Relaxed surfaces of BaK2O2 (P-3m1)

Miller indices refer to the conventional cell with roughly a = 4.2 Å, c = 6.7 Å. A slab's termination, or an adsorbate's site, needn't be the most stable one. Unless it was free, the lattice is the bulk crystal's, which may come from another functional.

A (01-12) slab (6 Ba, 12 K and 12 O atoms), relaxed in r2SCAN+rVV10:
30
Lattice="4.1102 0 0 0 10.0466 0 0 0 28.8056" pbc="T T F"
K 0 3.199 7.681
K 0 6.565 8.046
O 2.055 1.639 8.144
Ba 0 9.986 8.362
O 2.055 7.992 8.586
O 0 4.365 10.084
K 2.055 5.97 10.433
Ba 2.055 2.572 10.555
O 0 0.556 10.877
K 2.055 9.03 10.902
O 2.055 6.919 12.995
K 0 8.531 13.029
Ba 0 5.075 13.159
K 0 1.583 13.251
O 2.055 3.195 13.37
O 0 9.416 15.436
K 2.055 0.982 15.555
Ba 2.055 7.537 15.647
K 2.055 4.08 15.777
O 0 5.692 15.811
O 2.055 2.009 17.929
K 0 3.581 17.904
Ba 0 10.04 18.251
K 0 6.642 18.372
O 2.055 8.246 18.721
O 0 4.619 20.219
Ba 2.055 2.626 20.444
O 0 0.926 20.662
K 2.055 6.047 20.76
K 2.055 9.412 21.124

A (01-12) slab (8 Ba, 16 K and 16 O atoms), relaxed in r2SCAN+rVV10 with the first 10 atoms held:
40
Lattice="4.1102 0 0 0 10.0466 0 0 0 33.8288" pbc="T T F"
O 0 9.464 15.435
K 2.055 1.009 15.518
Ba 2.055 7.567 15.659
K 2.055 4.078 15.799
O 0 5.67 15.882
O 2.055 1.94 17.947
K 0 3.531 18.03
Ba 0 0.042 18.17
K 0 6.6 18.311
O 2.055 8.192 18.394
K 0 3.19 7.679
K 0 6.555 8.042
O 2.055 1.632 8.143
Ba 0 9.976 8.36
O 2.055 7.982 8.576
O 0 4.346 10.089
K 2.055 5.955 10.428
Ba 2.055 2.562 10.552
O 0 0.539 10.875
K 2.055 9.007 10.896
O 2.055 6.906 12.969
K 0 8.527 13.031
K 0 1.585 13.235
Ba 0 5.072 13.175
O 2.055 3.196 13.38
O 0 4.413 20.449
K 2.055 6.024 20.594
Ba 2.055 2.537 20.654
K 2.055 9.128 20.798
O 0 0.703 20.86
K 0 8.649 22.933
O 2.055 7.071 22.954
Ba 0 5.047 23.277
K 0 1.654 23.401
O 2.055 3.264 23.74
O 0 9.674 25.253
Ba 2.055 7.68 25.469
O 0 5.977 25.686
K 2.055 1.055 25.787
K 2.055 4.419 26.15
